Cubic MgPtIn from first principles

MgPtIn was modelled from MgAuIn (F-43m; itself a constructed crystal) by replacing Au by Pt.

How was it computed?
r2SCAN: meta-GGA DFT (our DFT code), gave the structure
HSE06: hybrid DFT (our DFT code), relaxed for itself

Computing times, on virtual CPUs of a shared AMD EPYC server
Method | k-points | One run
r2SCAN (our DFT code) | 11×11×11 | 21 s on 1 CPU
MS2 (GPAW) | 11×11×11 | not given
HSE06 (our DFT code) | 9×9×9 | 34 s on 4 CPUs
RPA@r2SCAN (VASP) | n/a | not given
One run is the wall time to compute the 3-atom cell from scratch, at fixed geometry with those k-points, plus any analysis of its bands, orbitals and charges, which differs between methods. The RPA's time for a cell covers about twenty starts of its program, on the primitive cell and several k-meshes, which count as one run.

The plasma energy is the unscreened one, from the bands' slopes on the Fermi surface, which was sampled on a fine grid of its own, and not on the k-mesh. It is not the plasmon's energy, which is shifted by transitions between bands. Among metals that have been measured, Drude fits to optical data mostly come within 10% of such values for simple and noble metals. They are up to about 40% lower for transition metals and their compounds, and lower still for strongly correlated ones. Spin-orbit coupling can matter with Pt: in tests on metals with 5d elements, it lowered the plasma energy by 5% typically and 17% at most. The resistivity is only the part that phonons cause in a perfect, ordered crystal, by the Boltzmann equation with harmonic phonons and no thermal expansion. ABINIT's is scaled to our DFT code's PBEsol plasma energy. In tests, half of 74 compounds measured 1.1 to 2 times r2SCAN's value, or 1.2 to 2.1 times PBEsol's, in part from their defects. A quarter measured more, carbides often several times as much, and a few about a third less than was computed. Spin-orbit coupling is left out, and can matter with Pt: in tests with Ta, W, Re, Ir and Pt, leaving it out put the resistivity 4 to 36% low. HSE06 tends to make a metal's bands too wide and its moments too large, so a GGA is often nearer to measurement.

Where are the atoms?
The crystal is cubic, F-43m (No. 216), with a = 6.319 Å. Its sites are Mg 4a (0, 0, 0); In 4b (0, 0, 1/2); Pt 4c (1/4, 1/4, 1/4).

What is known of its stability?
At 0 K, r2SCAN finds no imaginary vibration in a supercell of 192 atoms. The RPA's numerical error is about 5 meV per atom in a crystal with a clear gap and 15 in one without, or at times three times that, so it doesn't resolve smaller differences. In RPA@r2SCAN (VASP), at the r2SCAN geometry, this crystal's formation energy from the elements is −0.611 eV/atom.

What does the calculation predict?
Property | Method and value
Formation energy (eV/atom) | r2SCAN gives −0.681, HSE06 gives −0.688
Volume per atom (Å³) | r2SCAN gives 21.03, HSE06 gives 21.14
Resistivity from phonons at 300 K (mean over directions), in μΩ cm | r2SCAN gives 6.62
Drude plasma energy (mean over directions), in eV | r2SCAN gives 7.22

It has no band gap in r2SCAN. It has none in HSE06 either. SOGGA in the program VASP disagrees on the formation energy, giving −0.503 eV/atom.